Relaxed structures from a DFT study of the reaction SiH2* → SiH* + H* (decomposition of an adsorbed fragment; the group's H moves to a surface Ge atom that is bonded to its site) bridging neighbouring atoms of two dimers in one row (Ge and Ge) on otherwise clean Ge(001)-2×1, strained by +1.5% in its plane

They can include metastable forms and reference structures, such as a clean host or a free molecule. Learned potentials proposed many of the starting structures, and made any amorphous part.

A slab (Ge112H34Si), relaxed in r2SCAN+rVV10 with the first 64 atoms held:
147
Lattice="16.241 0 0 0 16.241 0 0 0 25" pbc="T T F"
H 2.03 0.848 6
H 6.09 0.848 6
H 10.151 0.848 6
H 14.211 0.848 6
H 2.03 3.212 6
H 6.09 3.212 6
H 10.151 3.212 6
H 14.211 3.212 6
H 2.03 4.908 6
H 6.09 4.908 6
H 10.151 4.908 6
H 14.211 4.908 6
H 2.03 7.272 6
H 6.09 7.272 6
H 10.151 7.272 6
H 14.211 7.272 6
H 2.03 8.969 6
H 6.09 8.969 6
H 10.151 8.969 6
H 14.211 8.969 6
H 2.03 11.333 6
H 6.09 11.333 6
H 10.151 11.333 6
H 14.211 11.333 6
H 2.03 13.029 6
H 6.09 13.029 6
H 10.151 13.029 6
H 14.211 13.029 6
H 2.03 15.393 6
H 6.09 15.393 6
H 10.151 15.393 6
H 14.211 15.393 6
Ge 2.03 2.03 6.987
Ge 6.09 2.03 6.987
Ge 10.151 2.03 6.987
Ge 14.211 2.03 6.987
Ge 2.03 6.09 6.987
Ge 6.09 6.09 6.987
Ge 10.151 6.09 6.987
Ge 14.211 6.09 6.987
Ge 2.03 10.151 6.987
Ge 6.09 10.151 6.987
Ge 10.151 10.151 6.987
Ge 14.211 10.151 6.987
Ge 2.03 14.211 6.987
Ge 6.09 14.211 6.987
Ge 10.151 14.211 6.987
Ge 14.211 14.211 6.987
Ge 0 2.03 8.387
Ge 4.06 2.03 8.387
Ge 8.12 2.03 8.387
Ge 12.181 2.03 8.387
Ge 0 6.09 8.387
Ge 4.06 6.09 8.387
Ge 8.12 6.09 8.387
Ge 12.181 6.09 8.387
Ge 0 10.151 8.387
Ge 4.06 10.151 8.387
Ge 8.12 10.151 8.387
Ge 12.181 10.151 8.387
Ge 0 14.211 8.387
Ge 4.06 14.211 8.387
Ge 8.12 14.211 8.387
Ge 12.181 14.211 8.387
Ge 16.178 0.001 9.776
Ge 4.124 4.063 9.783
Ge 8.113 4.061 9.79
Ge 12.223 4.066 9.798
Ge 16.215 4.062 9.789
Ge 4.063 8.114 9.774
Ge 8.078 8.121 9.774
Ge 12.212 8.111 9.774
Ge 16.179 8.118 9.775
Ge 4.108 12.189 9.763
Ge 8.108 12.181 9.777
Ge 12.242 12.186 9.773
Ge 16.225 12.182 9.782
Ge 4.08 16.239 9.792
Ge 8.063 16.239 9.784
Ge 12.189 16.236 9.788
Ge 1.994 0.004 11.081
Ge 2.061 4.062 11.079
Ge 10.165 4.073 11.132
Ge 1.993 8.119 11.082
Ge 10.141 8.078 11.072
Ge 2.063 12.185 11.079
Ge 10.184 12.181 11.077
Ge 10.114 16.222 11.102
Ge 6.062 8.104 11.237
Ge 6.099 12.208 11.239
Ge 6.075 0 11.292
Ge 14.184 0.008 11.272
Ge 6.126 4.06 11.283
Ge 14.224 4.075 11.292
Ge 14.197 8.107 11.276
Ge 14.235 12.176 11.271
Ge 10.332 10.119 12.37
Ge 2.048 10.155 12.449
Ge 2.027 2.034 12.452
Ge 10.143 2.013 12.466
Ge 2.02 6.089 12.456
Ge 10.175 6.106 12.523
Ge 2.025 14.213 12.452
Ge 10.113 14.188 12.473
Ge 6.028 10.154 12.621
Ge 6.094 2.035 12.743
Ge 14.208 2.034 12.729
Ge 6.077 6.105 12.729
Ge 14.234 10.146 12.712
Ge 6.09 14.204 12.746
Ge 14.222 14.213 12.707
Ge 14.167 6.094 12.759
Ge 8.26 10.195 13.673
Ge 0.095 1.912 14.042
Ge 3.959 2.159 14.044
Ge 3.955 5.964 14.042
Ge 0.08 6.22 14.037
Ge 0.112 10.027 14.031
Ge 12.131 10.001 14.032
Ge 3.977 10.277 14.049
Ge 3.956 14.089 14.042
Ge 12.086 14.174 14.002
Ge 0.095 14.336 14.046
Ge 8.225 1.908 14.06
Ge 12.083 2.173 14.054
Ge 12.053 6.146 14.106
Ge 8.184 6.186 14.108
Ge 8.221 14.314 14.082
Ge 3.06 0.003 14.815
Ge 11.142 0.042 14.844
Ge 0.987 4.07 14.815
Ge 9.188 4.053 14.846
Ge 3.07 8.119 14.81
Ge 0.999 12.18 14.814
Ge 8.941 12.131 15.135
Ge 9.163 8.27 15.151
Ge 11.444 12.09 15.166
Ge 0.659 0.005 15.628
Ge 3.392 4.062 15.632
Ge 11.562 4.121 15.575
Ge 0.669 8.124 15.62
Ge 11.67 8.129 15.642
Ge 3.407 12.186 15.634
Ge 8.755 -0.002 15.656
H 6.602 10.154 16.174
Si 8.106 10.152 16.247
H 11.874 12.148 16.644
